Relaxed point defects in MoO3 (P21/m)

Each is one defect in a periodic cell, named by the atoms that it adds and removes. Nearby atoms may have rearranged, and its site needn't be the most stable one. Unless it was free, the lattice is the bulk crystal's, which may come from another functional.

O in place of one Mo atom (Mo17O55, charge -3, atomic moments summing to 0.9 μB), loosely relaxed in r2SCAN+rVV10:
72
Lattice="-5.5631 3.6769 6.8801 -6.1546 -3.6769 -6.8779 -1.6572 -7.3537 6.8793" pbc="T T T"
O -5.332 -2.756 -4.965
O -5.237 -2.757 -3.705
O -7.911 -4.494 -3.152
Mo -8.127 -4.582 -1.497
Mo -4.191 -4.634 -1.425
Mo -8.124 -0.93 -1.433
Mo -4.201 -0.896 -1.396
O -5.927 -4.581 -1.308
O -9.848 -0.942 -1.251
O -5.943 -0.927 -1.272
O -2.074 -0.912 -1.151
O -7.808 -6.362 -1.006
O -3.914 -2.764 -0.977
O -7.807 -2.753 -0.92
O -7.846 -8.086 0.745
O -11.726 -1.105 0.744
O -7.804 -4.601 0.816
O -3.915 -4.59 0.869
O -7.785 -0.973 0.933
O -3.972 -0.949 0.912
O -9.636 -2.817 1.214
O -5.789 -2.812 1.222
O -1.919 -2.793 1.238
O -9.73 -6.377 1.25
O -5.731 -6.405 1.253
Mo -7.502 -6.471 1.388
Mo -7.535 -2.817 1.437
Mo -3.64 -2.76 1.446
Mo -11.399 -2.729 1.385
O -7.731 -6.503 3.057
O -3.729 -6.377 3.141
O -7.658 -2.876 3.102
O -3.797 -2.768 3.11
O -11.603 -2.675 3.053
O -7.811 0.888 3.202
O -3.822 0.9 3.174
O -5.767 -0.978 3.739
O -9.6 -8.312 3.788
O -5.615 -8.067 3.845
O -9.627 -4.594 3.821
O -5.71 -4.647 3.817
O -9.508 -1.134 3.817
O -1.784 -4.484 3.854
Mo -5.884 -0.932 5.408
Mo -9.793 -4.614 5.481
Mo -5.888 -4.598 5.476
Mo -1.999 -4.609 5.516
O -3.711 -0.933 5.546
Mo -5.901 2.79 5.532
O -11.512 -4.592 5.671
O -7.624 -4.598 5.654
O -3.74 -4.597 5.672
O -7.613 -0.962 5.658
O -1.687 -6.429 5.798
O -5.582 0.844 5.882
O -9.496 -6.448 5.992
O -9.491 -2.784 6.029
O -5.575 -2.777 5.963
O -5.616 -6.419 6.053
O -5.592 -0.936 7.731
O -5.635 -4.555 7.821
O -9.438 -4.581 7.85
O -11.276 -6.445 8.021
O -3.675 -6.428 8.133
O -7.466 -2.713 8.118
O -7.559 -6.448 8.153
Mo -5.299 -2.724 8.337
Mo -9.311 -6.469 8.42
Mo -5.34 -6.419 8.379
Mo -9.202 -2.758 8.355
O -5.47 -2.724 10.003
O -7.396 -4.692 10.74

O in place of one Mo atom (Mo17O55, charge -5, atomic moments summing to 0.8 μB), loosely relaxed in r2SCAN+rVV10:
72
Lattice="-5.5631 3.6769 6.8801 -6.1546 -3.6769 -6.8779 -1.6572 -7.3537 6.8793" pbc="T T T"
O -5.924 -2.656 -4.43
O -6.104 -2.858 -3.233
O -7.991 -4.622 -3.134
Mo -8.136 -4.602 -1.468
Mo -8.007 -0.912 -1.46
Mo -4.143 -0.92 -1.457
Mo -4.205 -4.611 -1.441
O -5.95 -4.653 -1.275
O -5.955 -0.968 -1.294
O -9.755 -0.93 -1.183
O -2.055 -0.914 -1.22
O -7.816 -6.394 -0.951
O -7.808 -2.805 -0.949
O -3.954 -2.803 -0.904
O -7.793 -8.14 0.774
O -11.699 -1.046 0.791
O -7.811 -4.621 0.853
O -3.892 -4.602 0.874
O -7.672 -1.004 0.905
O -3.983 -0.993 0.891
O -9.694 -6.404 1.235
O -5.707 -6.421 1.231
O -9.62 -2.781 1.21
O -1.882 -2.79 1.215
O -5.768 -2.883 1.255
Mo -7.472 -6.5 1.385
Mo -7.511 -2.812 1.435
Mo -3.614 -2.766 1.419
Mo -11.381 -2.693 1.385
O -7.68 -6.527 3.058
O -3.74 -6.441 3.132
O -7.679 -2.805 3.101
O -3.769 -2.779 3.088
O -11.576 -2.673 3.057
O -7.624 0.89 3.22
O -3.845 0.888 3.195
O -9.638 -8.274 3.746
O -9.608 -4.589 3.75
O -5.655 -8.303 3.762
O -5.673 -4.597 3.755
O -5.709 -1.015 3.757
O -9.587 -0.929 3.774
O -1.748 -4.503 3.869
Mo -9.705 -4.597 5.422
Mo -5.838 -4.599 5.418
Mo -5.874 -0.934 5.421
Mo -1.962 -4.623 5.535
Mo -5.849 2.786 5.535
O -7.608 -4.515 5.568
O -7.617 -0.93 5.615
O -3.718 -0.945 5.613
O -11.442 -4.578 5.66
O -3.718 -4.604 5.664
O -1.658 -6.428 5.834
O -9.431 -6.417 5.894
O -5.701 -6.414 5.882
O -5.572 0.872 5.9
O -9.463 -2.745 5.983
O -5.586 -2.743 5.981
O -5.542 -0.905 7.725
O -9.305 -4.539 7.8
O -5.645 -4.51 7.797
O -7.451 -6.434 7.99
O -3.879 -6.438 7.957
O -11.029 -6.407 8.058
O -7.422 -2.632 8.145
Mo -9.16 -2.763 8.341
Mo -5.271 -2.722 8.312
Mo -9.356 -6.473 8.415
Mo -5.537 -6.421 8.391
O -5.44 -2.708 9.98
O -7.294 -4.622 10.748

Mo in place of one O atom (Mo19O53, charge +2, atomic moments summing to 1.9 μB), loosely relaxed in r2SCAN+rVV10:
72
Lattice="-5.5631 3.6769 6.8801 -6.1546 -3.6769 -6.8779 -1.6572 -7.3537 6.8793" pbc="T T T"
O -6.058 -2.734 -3.803
O -7.893 -4.524 -3.083
Mo -7.864 -0.944 -1.501
Mo -4.146 -4.629 -1.411
Mo -7.887 -4.548 -1.436
O -5.913 -1.006 -1.369
O -1.983 -0.932 -1.415
O -9.824 -0.956 -1.25
O -5.927 -4.492 -1.131
O -7.864 -6.396 -0.911
O -7.891 -2.736 -0.874
Mo -2.351 -2.539 -0.529
O -3.805 -1.252 0.562
O -7.859 -8.286 0.86
O -11.695 -0.914 0.904
O -7.853 -0.929 0.92
O -7.83 -4.611 0.971
O -3.969 -4.625 1.025
O -9.734 -6.434 1.229
O -5.798 -6.482 1.262
O -9.797 -2.777 1.307
O -1.934 -2.678 1.263
Mo -7.512 -10.105 1.427
O -5.932 -2.743 1.418
Mo -7.538 -6.451 1.457
Mo -4.191 -2.856 1.628
Mo -7.918 -2.763 1.587
Mo -11.591 -2.735 1.594
O -3.822 0.656 2.927
O -7.713 -6.502 3.115
O -3.769 -6.524 3.148
O -7.548 0.896 3.091
O -11.643 -2.699 3.243
O -7.866 -2.699 3.234
O -3.832 -2.679 3.247
O -5.645 -8.379 3.576
O -9.654 -8.358 3.732
O -5.76 -4.561 3.717
O -9.645 -4.588 3.782
O -1.83 -4.527 3.754
O -5.762 -0.985 3.824
O -9.634 -0.773 3.821
Mo -5.784 -8.2 5.217
Mo -9.814 -4.607 5.437
Mo -5.901 -4.594 5.377
Mo -2.007 -4.525 5.408
Mo -5.507 -0.957 5.458
O -11.547 -4.582 5.64
O -7.616 -4.638 5.613
O -3.751 -4.528 5.6
O -3.735 -0.849 5.611
O -7.698 -0.64 5.722
O -9.522 -6.463 5.924
O -5.547 -6.418 5.886
O -1.718 -6.412 5.876
O -9.45 -2.769 5.981
O -5.697 -2.742 5.995
O -5.836 0.975 5.951
O -9.437 -4.639 7.772
O -5.571 -4.636 7.834
O -5.601 -0.896 7.814
O -7.421 -6.58 7.972
O -3.572 -6.512 8.003
O -11.339 -6.419 8.135
Mo -5.297 -6.475 8.166
O -7.462 -2.764 8.154
Mo -9.154 -6.492 8.304
Mo -9.19 -2.832 8.371
Mo -5.299 -2.743 8.356
O -5.414 -2.712 10.013
O -7.169 -4.574 10.551
Mo -7.079 -4.494 12.201

Mo in place of one O atom (Mo19O53, charge +4, atomic moments summing to 1.8 μB), loosely relaxed in r2SCAN+rVV10:
72
Lattice="-5.5631 3.6769 6.8801 -6.1546 -3.6769 -6.8779 -1.6572 -7.3537 6.8793" pbc="T T T"
O -7.396 -3.992 -2.826
O -4.454 -4.022 -2.826
Mo -5.909 -2.743 -1.944
O -9.799 -0.929 -1.455
O -2.042 -0.921 -1.441
Mo -8.033 -4.628 -1.291
Mo -8.06 -0.865 -1.296
Mo -3.811 -0.842 -1.305
O -7.748 -6.428 -1.136
O -5.909 -4.314 -0.906
O -5.897 -1.177 -0.9
O -7.821 -2.735 -0.707
O -3.961 -2.749 -0.725
O -7.873 -8.199 0.766
O -7.868 -4.622 0.849
O -7.905 -0.864 0.837
O -3.833 -0.859 0.849
O -3.885 -4.627 0.863
Mo -7.646 -10.139 0.987
O -9.711 -6.411 1.199
O -9.734 -2.761 1.179
O -1.923 -2.773 1.232
O -5.814 -6.436 1.261
Mo -11.462 -2.764 1.424
O -5.868 -2.73 1.43
Mo -7.547 -6.485 1.481
Mo -3.631 -2.758 1.481
Mo -7.601 -2.744 1.508
O -7.706 -6.555 3.133
O -11.605 -2.652 3.078
O -3.731 -2.688 3.142
O -7.914 -2.59 3.14
O -7.702 0.899 3.125
O -3.854 -6.535 3.159
O -3.731 0.941 3.184
O -1.832 -4.667 3.637
O -5.69 -0.925 3.63
O -9.628 -4.599 3.669
O -5.791 -4.503 3.704
O -6.115 -8.795 4.041
O -9.054 -8.803 4.05
Mo -5.668 2.664 5.244
Mo -9.793 -4.597 5.318
Mo -1.985 -4.585 5.288
Mo -5.635 -0.954 5.276
Mo -5.93 -4.532 5.359
O -3.621 -0.94 5.427
O -11.517 -4.682 5.538
O -3.706 -4.592 5.524
O -7.614 -0.951 5.463
O -7.67 -4.538 5.596
Mo -9.367 -0.963 5.587
O -5.613 0.864 5.744
O -9.41 -6.433 5.891
O -5.652 -6.397 5.854
O -1.673 -6.448 5.93
O -9.602 -2.766 5.894
O -5.602 -2.762 5.956
O -5.641 2.655 7.57
O -5.602 -0.914 7.74
O -9.551 -4.642 7.791
O -5.537 -4.625 7.792
O -7.423 -6.439 8.176
O -7.512 -2.818 8.158
O -11.551 -6.457 8.259
O -3.473 -6.423 8.272
Mo -5.282 -2.734 8.305
Mo -9.151 -6.412 8.361
Mo -5.262 -6.378 8.417
Mo -9.236 -2.826 8.386
O -5.403 -2.794 9.964
O -7.344 -4.68 10.476

Mo in place of one O atom (Mo19O53, charge +6), loosely relaxed in r2SCAN+rVV10:
72
Lattice="-5.5631 3.6769 6.8801 -6.1546 -3.6769 -6.8779 -1.6572 -7.3537 6.8793" pbc="T T T"
O -7.384 -4.005 -2.768
O -4.501 -4.009 -2.802
Mo -5.918 -2.753 -2.035
O -9.835 -0.908 -1.514
O -2.004 -0.883 -1.495
Mo -8.11 -0.892 -1.281
Mo -3.761 -0.87 -1.294
Mo -8.08 -4.614 -1.218
O -7.722 -6.42 -1.052
O -5.891 -1.38 -0.857
O -5.902 -4.11 -0.833
O -3.74 -2.758 -0.73
O -8.031 -2.744 -0.667
Mo -7.643 -10.143 0.817
O -7.906 -0.864 0.808
O -3.843 -0.869 0.811
O -7.869 -4.614 0.88
O -3.893 -4.62 0.86
O -11.792 -0.932 0.899
O -7.858 -8.3 0.988
O -9.697 -6.433 1.22
O -5.839 -6.438 1.295
O -1.912 -2.758 1.3
O -9.766 -2.746 1.258
O -5.868 -2.716 1.438
Mo -7.556 -6.466 1.55
Mo -11.478 -2.8 1.504
Mo -7.6 -2.721 1.528
Mo -3.626 -2.749 1.507
O -7.741 0.892 3.08
O -7.695 -6.502 3.198
O -3.823 -6.54 3.155
O -11.608 -2.715 3.156
O -3.758 -2.652 3.161
O -7.901 -2.558 3.157
O -3.658 0.926 3.152
O -1.864 -4.56 3.546
O -5.676 -0.886 3.643
O -9.63 -4.589 3.686
O -5.791 -4.495 3.713
O -9.034 -8.845 4.072
O -6.147 -8.833 4.058
Mo -5.666 2.645 5.108
Mo -1.954 -4.532 5.194
Mo -9.801 -4.591 5.33
Mo -5.638 -0.945 5.284
Mo -5.946 -4.532 5.364
O -7.593 -0.984 5.448
O -3.64 -0.965 5.44
O -11.537 -4.686 5.541
O -3.652 -4.587 5.512
O -7.682 -4.525 5.598
Mo -9.326 -0.939 5.621
O -5.685 -6.435 5.81
O -1.65 -6.449 5.826
O -5.617 0.899 5.777
O -9.4 -6.466 5.862
O -5.588 -2.757 5.944
O -9.641 -2.734 5.882
O -9.549 -4.632 7.757
O -5.55 -4.629 7.759
O -5.594 -0.919 7.765
O -11.546 -6.461 8.094
O -3.481 -6.425 8.144
O -7.506 -2.812 8.14
O -7.415 -6.454 8.161
Mo -9.143 -6.404 8.323
Mo -5.274 -2.752 8.303
Mo -5.254 -6.38 8.382
Mo -9.221 -2.826 8.381
O -5.431 -2.812 9.959
O -7.344 -4.805 10.355

Mo in place of one O atom (Mo19O53, charge +8), loosely relaxed in r2SCAN+rVV10:
72
Lattice="-5.5631 3.6769 6.8801 -6.1546 -3.6769 -6.8779 -1.6572 -7.3537 6.8793" pbc="T T T"
O -5.939 -2.377 -3.747
O -7.782 -4.484 -3.171
O -3.741 -1.746 -2.151
Mo -7.783 -4.535 -1.531
Mo -8.098 -0.991 -1.457
O -6.089 -0.877 -1.256
O -5.841 -4.437 -1.193
O -9.874 -1.33 -1.053
O -1.726 -0.644 -1.147
O -7.85 -6.327 -0.897
O -7.765 -2.81 -0.834
Mo -2.431 -2.13 -0.539
O -3.785 -1.282 0.562
O -7.856 -8.264 0.787
O -5.811 -6.464 1.012
O -7.863 -0.983 1.01
O -1.99 -2.733 1.135
O -11.662 -0.929 1.105
O -7.737 -4.64 1.179
Mo -7.482 -6.481 1.307
O -9.661 -6.419 1.324
O -3.925 -4.628 1.27
O -9.75 -2.873 1.36
Mo -7.494 -10.066 1.492
O -5.871 -2.695 1.524
Mo -11.553 -2.757 1.57
Mo -7.862 -2.744 1.64
Mo -4.139 -2.895 1.804
O -3.809 0.697 2.91
O -7.493 1.066 3.031
O -7.244 -6.939 3.117
O -4.055 -6.843 3.099
O -11.748 -2.86 3.203
O -7.829 -2.671 3.285
O -3.812 -2.593 3.4
O -9.838 -1.066 3.447
O -9.551 -4.756 3.712
O -1.939 -4.575 3.683
O -5.739 -4.453 3.74
O -9.781 -8.353 3.778
O -5.863 -0.857 3.967
Mo -6.443 -7.705 4.619
Mo -9.762 -1.147 5.098
Mo -9.831 -4.686 5.347
Mo -2.014 -4.554 5.333
Mo -5.915 -4.462 5.394
O -11.539 -4.485 5.485
Mo -5.362 -0.855 5.54
O -7.616 -4.648 5.591
O -3.721 -4.605 5.619
O -3.61 -0.724 5.567
O -5.649 -6.474 5.667
O -8.284 -0.159 5.653
O -9.403 -2.783 5.779
O -9.683 -6.555 5.914
O -5.67 -2.651 6.002
O -5.985 1.002 6.004
O -9.447 -4.636 7.615
O -5.531 -4.634 7.748
O -5.614 -0.892 7.757
O -7.407 -6.59 7.897
O -3.543 -6.514 8.014
O -11.354 -6.4 8.128
Mo -5.275 -6.483 8.159
Mo -9.112 -6.444 8.266
O -7.465 -2.826 8.313
Mo -9.182 -2.877 8.384
Mo -5.246 -2.77 8.37
O -5.405 -2.731 10.015
O -7.091 -4.587 10.532
Mo -7.041 -4.464 12.168
O -7.025 -2.715 12.678

Mo in place of one O atom (Mo19O53, charge -2), loosely relaxed in r2SCAN+rVV10:
72
Lattice="-5.5631 3.6769 6.8801 -6.1546 -3.6769 -6.8779 -1.6572 -7.3537 6.8793" pbc="T T T"
O -7.823 -4.09 -3.01
Mo -6.363 -2.813 -2.921
O -5.916 -4.373 -1.572
O -5.914 -1.272 -1.568
Mo -3.919 -0.924 -1.526
Mo -8.11 -4.632 -1.266
O -9.847 -0.907 -1.251
Mo -8.085 -0.892 -1.315
O -2.042 -0.885 -1.26
O -7.75 -6.458 -0.855
O -3.847 -2.75 -0.914
O -7.96 -2.775 -0.704
O -7.759 -4.625 0.858
O -3.937 -4.569 0.926
O -7.777 -0.905 0.851
O -3.941 -0.924 0.879
O -7.847 -8.291 1.034
O -11.738 -0.937 0.978
O -9.686 -6.431 1.225
O -1.885 -2.758 1.218
O -5.779 -6.445 1.324
O -9.684 -2.765 1.315
O -5.779 -2.749 1.258
Mo -7.513 -2.764 1.431
Mo -3.61 -2.743 1.435
Mo -7.525 -6.506 1.492
Mo -11.431 -2.734 1.479
Mo -7.536 -10.137 1.67
O -7.752 -6.43 3.147
O -3.764 -6.394 3.113
O -7.696 -2.794 3.092
O -11.666 -2.727 3.133
O -3.724 -2.694 3.102
O -3.927 0.9 3.077
O -7.526 0.956 3.184
O -5.569 -8.275 3.68
O -9.647 -4.518 3.74
O -9.445 -0.908 3.66
O -5.706 -4.562 3.774
O -1.798 -4.62 3.784
O -5.739 -0.982 3.766
O -9.498 -8.733 3.871
Mo -9.518 -0.881 5.33
Mo -5.846 -4.585 5.436
Mo -1.928 -4.64 5.447
Mo -9.723 -4.533 5.404
Mo -5.796 -0.929 5.429
Mo -5.748 2.77 5.439
O -7.652 -4.543 5.615
O -3.696 -1.023 5.55
O -7.619 -0.945 5.638
O -11.492 -4.654 5.656
O -3.715 -4.579 5.656
O -9.476 -6.445 5.888
O -5.714 -6.445 5.94
O -1.738 -6.424 5.947
O -5.655 -2.764 6.022
O -9.64 -2.709 5.97
O -5.619 0.903 5.984
O -9.478 -4.57 7.812
O -5.573 -4.601 7.783
O -5.539 -0.922 7.811
O -7.513 -6.417 8.05
O -7.465 -2.728 8.121
O -3.576 -6.454 8.221
Mo -5.322 -6.444 8.309
Mo -5.271 -2.756 8.31
Mo -9.201 -2.726 8.332
O -11.281 -6.464 8.376
Mo -9.243 -6.387 8.396
O -5.401 -2.81 9.974
O -7.339 -4.549 10.66

Mo in place of one O atom (Mo19O53, charge +3, atomic moments summing to 0.9 μB), loosely relaxed in r2SCAN+rVV10:
72
Lattice="-5.5631 3.6769 6.8801 -6.1546 -3.6769 -6.8779 -1.6572 -7.3537 6.8793" pbc="T T T"
O -6.043 -2.722 -3.787
O -7.883 -4.538 -3.109
Mo -7.889 -4.55 -1.464
Mo -7.872 -0.946 -1.522
Mo -4.152 -4.639 -1.421
O -5.916 -1.002 -1.376
O -1.98 -0.934 -1.419
O -9.827 -0.955 -1.251
O -5.932 -4.498 -1.136
O -7.864 -6.387 -0.889
O -7.893 -2.738 -0.895
Mo -2.357 -2.542 -0.545
O -3.796 -1.253 0.555
O -7.869 -8.281 0.894
O -11.693 -0.941 0.941
O -7.818 -4.563 0.997
O -3.971 -4.618 1.027
O -7.85 -0.964 0.952
O -9.731 -6.398 1.226
O -5.806 -6.466 1.276
O -9.804 -2.778 1.282
O -1.938 -2.696 1.263
Mo -7.506 -10.098 1.445
O -5.938 -2.721 1.409
Mo -7.532 -6.459 1.467
Mo -7.949 -2.76 1.554
Mo -4.198 -2.849 1.618
Mo -11.63 -2.737 1.577
O -3.813 0.627 2.911
O -7.719 -6.506 3.121
O -3.754 -6.503 3.149
O -7.544 0.917 3.097
O -11.659 -2.728 3.225
O -7.882 -2.727 3.202
O -3.83 -2.684 3.235
O -5.645 -8.349 3.566
O -9.658 -8.351 3.714
O -5.771 -4.552 3.719
O -9.655 -4.591 3.792
O -1.832 -4.522 3.763
O -5.769 -0.997 3.813
O -9.639 -0.807 3.809
Mo -5.791 -8.191 5.208
Mo -9.817 -4.613 5.447
Mo -5.904 -4.588 5.378
Mo -2.008 -4.523 5.415
Mo -5.506 -0.957 5.444
O -7.617 -4.638 5.625
O -3.749 -4.525 5.607
O -3.734 -0.849 5.595
O -11.548 -4.583 5.66
O -7.703 -0.64 5.711
O -9.521 -6.472 5.945
O -5.546 -6.417 5.897
O -1.718 -6.412 5.89
O -5.842 0.976 5.944
O -9.45 -2.772 5.997
O -5.696 -2.737 6.004
O -9.447 -4.636 7.8
O -5.597 -0.873 7.824
O -5.547 -4.645 7.855
O -7.427 -6.584 7.981
O -3.539 -6.528 8.01
O -11.343 -6.443 8.133
Mo -5.262 -6.488 8.156
O -7.443 -2.759 8.155
Mo -9.139 -6.468 8.312
Mo -9.169 -2.814 8.375
Mo -5.291 -2.755 8.362
O -5.407 -2.716 10.016
O -7.162 -4.563 10.536
Mo -7.081 -4.49 12.185

Mo in place of one O atom (Mo19O53, charge +1, atomic moments summing to 0.9 μB), loosely relaxed in r2SCAN+rVV10:
72
Lattice="-5.5631 3.6769 6.8801 -6.1546 -3.6769 -6.8779 -1.6572 -7.3537 6.8793" pbc="T T T"
O -6.052 -2.739 -3.811
O -7.891 -4.512 -3.085
Mo -7.925 -0.954 -1.508
Mo -4.153 -4.638 -1.406
Mo -7.902 -4.545 -1.436
O -5.908 -1.04 -1.368
O -2.012 -0.935 -1.432
O -9.833 -0.917 -1.261
O -5.927 -4.497 -1.117
O -7.88 -6.404 -0.893
O -7.905 -2.736 -0.878
Mo -2.359 -2.537 -0.52
O -3.796 -1.242 0.553
O -7.855 -8.285 0.873
O -11.692 -0.914 0.908
O -7.856 -0.929 0.923
O -7.824 -4.609 0.979
O -3.969 -4.639 1.036
O -9.73 -6.429 1.236
O -5.797 -6.485 1.271
O -9.794 -2.778 1.309
O -1.922 -2.665 1.273
Mo -7.509 -10.106 1.419
O -5.932 -2.737 1.395
Mo -7.538 -6.45 1.456
Mo -4.188 -2.855 1.602
Mo -7.917 -2.762 1.58
Mo -11.593 -2.736 1.596
O -3.822 0.638 2.914
O -7.721 -6.494 3.113
O -7.563 0.892 3.086
O -3.763 -6.523 3.152
O -11.639 -2.702 3.247
O -7.858 -2.698 3.229
O -3.816 -2.668 3.219
O -5.67 -8.346 3.557
O -9.663 -8.383 3.721
O -5.737 -4.541 3.705
O -9.641 -4.599 3.788
O -1.817 -4.522 3.759
O -5.753 -0.97 3.821
O -9.655 -0.795 3.822
Mo -5.812 -8.185 5.204
Mo -9.799 -4.624 5.447
Mo -5.858 -4.571 5.37
Mo -1.98 -4.525 5.417
Mo -5.509 -0.941 5.458
O -11.543 -4.592 5.647
O -7.581 -4.62 5.615
O -3.753 -4.532 5.605
O -3.726 -0.865 5.61
O -7.714 -0.63 5.712
O -9.5 -6.448 5.942
O -5.555 -6.416 5.889
O -1.738 -6.406 5.886
O -9.463 -2.778 6.005
O -5.68 -2.742 6.012
O -5.802 0.972 5.969
O -9.432 -4.64 7.785
O -5.563 -4.639 7.85
O -5.603 -0.896 7.824
O -7.419 -6.583 7.979
O -3.565 -6.515 8.001
O -11.335 -6.42 8.127
Mo -5.291 -6.478 8.155
O -7.458 -2.766 8.154
Mo -9.154 -6.494 8.299
Mo -9.187 -2.834 8.375
Mo -5.297 -2.746 8.351
O -5.421 -2.714 10.009
O -7.178 -4.595 10.54
Mo -7.116 -4.498 12.191

Mo in place of one O atom (Mo19O53, charge +5, atomic moments summing to 0.9 μB), loosely relaxed in r2SCAN+rVV10:
72
Lattice="-5.5631 3.6769 6.8801 -6.1546 -3.6769 -6.8779 -1.6572 -7.3537 6.8793" pbc="T T T"
O -7.42 -4.071 -2.818
O -4.48 -4.018 -2.824
Mo -5.911 -2.759 -1.933
O -9.814 -0.942 -1.478
O -2.026 -0.918 -1.456
Mo -8.026 -4.645 -1.27
Mo -8.07 -0.88 -1.316
Mo -3.811 -0.838 -1.343
O -7.755 -6.472 -0.993
O -5.92 -4.326 -0.887
O -5.894 -1.182 -0.915
O -7.82 -2.755 -0.71
O -3.987 -2.747 -0.746
O -3.882 -4.623 0.849
O -7.909 -0.873 0.794
O -3.839 -0.866 0.819
Mo -7.624 -10.132 0.88
O -7.881 -4.606 0.906
O -11.787 -0.918 0.959
O -7.844 -8.304 1.053
O -9.7 -6.449 1.233
O -1.915 -2.76 1.224
O -9.761 -2.745 1.205
O -5.836 -6.431 1.299
O -5.862 -2.718 1.434
Mo -11.473 -2.807 1.479
Mo -7.591 -2.723 1.516
Mo -3.63 -2.743 1.468
Mo -7.553 -6.439 1.551
O -3.829 -6.54 3.149
O -11.597 -2.746 3.133
O -3.739 -2.649 3.125
O -7.908 -2.54 3.144
O -7.747 0.881 3.07
O -3.671 0.914 3.136
O -7.694 -6.451 3.202
O -1.873 -4.562 3.562
O -9.642 -4.588 3.664
O -5.77 -4.484 3.709
O -5.675 -0.85 3.683
O -9.051 -8.852 4.045
O -6.109 -8.773 4.009
Mo -1.965 -4.551 5.214
Mo -5.675 2.646 5.165
Mo -9.807 -4.598 5.311
Mo -5.615 -0.925 5.324
Mo -5.942 -4.521 5.36
O -11.544 -4.68 5.53
O -3.667 -4.594 5.525
O -7.616 -0.926 5.476
O -3.622 -0.946 5.471
O -7.679 -4.531 5.577
Mo -9.361 -0.967 5.584
O -5.65 -6.394 5.836
O -1.655 -6.453 5.879
O -9.426 -6.44 5.851
O -9.61 -2.765 5.884
O -5.601 -2.747 5.95
O -5.605 0.907 5.853
O -9.544 -4.626 7.757
O -5.565 -4.62 7.761
O -5.59 -0.933 7.771
O -11.508 -6.456 8.078
O -3.49 -6.411 8.134
O -7.427 -6.449 8.157
O -7.5 -2.81 8.15
Mo -9.155 -6.412 8.312
Mo -5.277 -2.769 8.316
Mo -5.257 -6.39 8.365
Mo -9.219 -2.822 8.374
O -5.43 -2.831 9.974
O -7.346 -4.823 10.411

Mo in place of one O atom (Mo19O53, charge +7, atomic moments summing to 0.9 μB), loosely relaxed in r2SCAN+rVV10:
72
Lattice="-5.5631 3.6769 6.8801 -6.1546 -3.6769 -6.8779 -1.6572 -7.3537 6.8793" pbc="T T T"
O -5.912 -2.365 -3.751
O -7.785 -4.469 -3.197
O -3.736 -1.761 -2.143
Mo -7.804 -4.536 -1.558
Mo -8.051 -1.012 -1.475
O -6.059 -0.84 -1.266
O -5.836 -4.45 -1.186
O -9.875 -1.179 -1.053
O -1.746 -0.646 -1.138
O -7.86 -6.357 -0.861
O -7.806 -2.798 -0.857
Mo -2.429 -2.138 -0.544
O -3.783 -1.286 0.574
O -7.853 -8.269 0.808
O -5.797 -6.454 1.008
O -7.853 -0.988 1.002
O -1.982 -2.736 1.14
O -11.673 -0.933 1.134
O -7.739 -4.63 1.171
Mo -7.476 -6.474 1.271
O -9.658 -6.418 1.331
O -3.923 -4.618 1.267
O -9.761 -2.868 1.343
Mo -7.487 -10.07 1.488
O -5.879 -2.692 1.527
Mo -11.57 -2.76 1.575
Mo -7.878 -2.745 1.631
Mo -4.146 -2.886 1.804
O -3.818 0.677 2.912
O -7.506 1.053 3.01
O -7.234 -6.937 3.095
O -4.062 -6.837 3.094
O -11.748 -2.882 3.208
O -7.848 -2.675 3.276
O -3.81 -2.583 3.397
O -9.856 -1.086 3.456
O -9.548 -4.764 3.725
O -1.94 -4.571 3.701
O -5.73 -4.442 3.722
O -9.772 -8.38 3.76
O -5.885 -0.872 3.963
Mo -6.421 -7.698 4.591
Mo -9.77 -1.161 5.109
Mo -9.827 -4.711 5.364
Mo -2.011 -4.553 5.354
Mo -5.885 -4.465 5.381
O -11.542 -4.507 5.5
Mo -5.381 -0.863 5.538
O -3.635 -0.754 5.547
O -5.624 -6.476 5.647
O -7.586 -4.646 5.595
O -3.736 -4.599 5.634
O -8.278 -0.17 5.654
O -1.524 -6.377 5.835
O -9.408 -2.792 5.819
O -9.657 -6.529 5.946
O -5.667 -2.664 6.017
O -5.97 1.008 6
O -9.438 -4.632 7.632
O -5.532 -4.641 7.773
O -5.616 -0.897 7.757
O -7.397 -6.594 7.892
O -3.541 -6.516 8.028
O -11.35 -6.412 8.114
Mo -5.274 -6.489 8.163
Mo -9.107 -6.448 8.242
O -7.466 -2.817 8.312
Mo -9.183 -2.869 8.378
Mo -5.242 -2.773 8.37
O -5.408 -2.716 10.014
O -7.081 -4.576 10.522
Mo -7.045 -4.463 12.162
